Relaxed structures: In0.0625Al0.9375As/In0.5625Al0.4375P on GaAs(001)

Each layer is strained to the substrate's lattice, and an alloy is one quasirandom cell.

A superlattice of the two layers (Al33As24In15P24), relaxed in r2SCAN:
96
Lattice="7.9917 0 0 0 7.9917 0 0 0 34.403" pbc="T T T"
Al 4.012 4.011 0.737
Al 7.976 4.013 0.714
Al 4.012 7.978 0.738
In 7.978 7.971 0.686
As 1.992 3.997 2.139
As 6 4.015 2.174
As 2.082 7.991 2.215
As 5.91 7.976 2.249
Al 2.007 2.016 3.593
Al 5.986 2.017 3.601
Al 2.007 5.977 3.597
Al 5.985 5.978 3.632
As 0.003 1.999 5.013
As 3.994 2.007 5.027
As 0.009 5.994 5.025
As 3.987 5.986 5.04
Al 0.003 0.003 6.446
Al 3.993 0.003 6.448
Al 0.003 3.994 6.445
Al 3.993 3.994 6.445
As 1.998 0.001 7.877
As 5.994 0 7.872
As 2.008 3.994 7.859
As 5.985 3.996 7.855
Al 2.012 2.008 9.286
Al 5.98 2.008 9.285
Al 2.013 5.983 9.287
Al 5.98 5.983 9.286
As 3.995 1.995 10.731
As 0.002 2.085 10.662
As 0.001 5.906 10.667
As 3.996 5.996 10.736
In 0.003 0.002 12.208
Al 3.994 0.003 12.165
Al 0.003 3.992 12.169
Al 3.994 3.992 12.157
As 2.005 3.992 13.597
As 5.989 3.986 13.585
As 2.122 0.002 13.715
As 5.871 0.009 13.703
Al 5.955 5.963 15.037
Al 2.04 2.027 15.079
Al 5.953 2.028 15.074
Al 2.041 5.963 15.066
As 7.99 1.983 16.409
As 7.978 6.006 16.374
As 4.015 5.88 16.514
As 3.998 2.107 16.551
In 7.969 4.01 18.015
Al 4.013 4.012 18.068
In 4.016 7.974 18.069
In 7.969 7.973 18.063
P 2.083 4.09 19.423
P 5.906 3.994 19.504
P 1.994 7.899 19.579
P 5.995 0.004 19.66
In 2.009 2.05 20.929
Al 5.981 2.048 20.901
Al 2.009 5.942 20.887
Al 5.981 5.946 20.885
P 3.999 5.887 22.209
P 7.987 5.876 22.19
P 4.116 2.099 22.337
P 7.872 2.106 22.317
Al 4.029 4.032 23.688
Al 7.957 4.03 23.684
In 4.032 7.951 23.685
In 7.949 7.951 23.686
P 1.998 4.002 24.944
P 5.992 4.115 25.064
P 2.004 0.004 25.151
P 5.981 7.887 25.272
In 2.018 2.064 26.589
In 5.978 2.06 26.588
In 2.016 5.938 26.589
Al 5.98 5.943 26.588
P 4.111 5.876 28.043
P 7.882 5.967 27.969
P 0.001 2.013 28.091
P 3.999 2.108 28.165
Al 4.031 4.031 29.529
In 7.95 7.947 29.542
In 4.034 7.952 29.525
In 7.951 4.031 29.578
P 2.118 4.122 30.91
P 5.865 4.001 31.039
P 2.002 7.874 31.019
P 5.985 7.989 31.146
In 2.038 2.035 32.352
Al 5.951 2.03 32.395
Al 2.038 5.961 32.388
Al 5.954 5.963 32.402
P 0.003 5.873 33.647
P 7.9 2.115 33.723
P 3.995 5.993 33.786
P 4.087 1.998 33.861
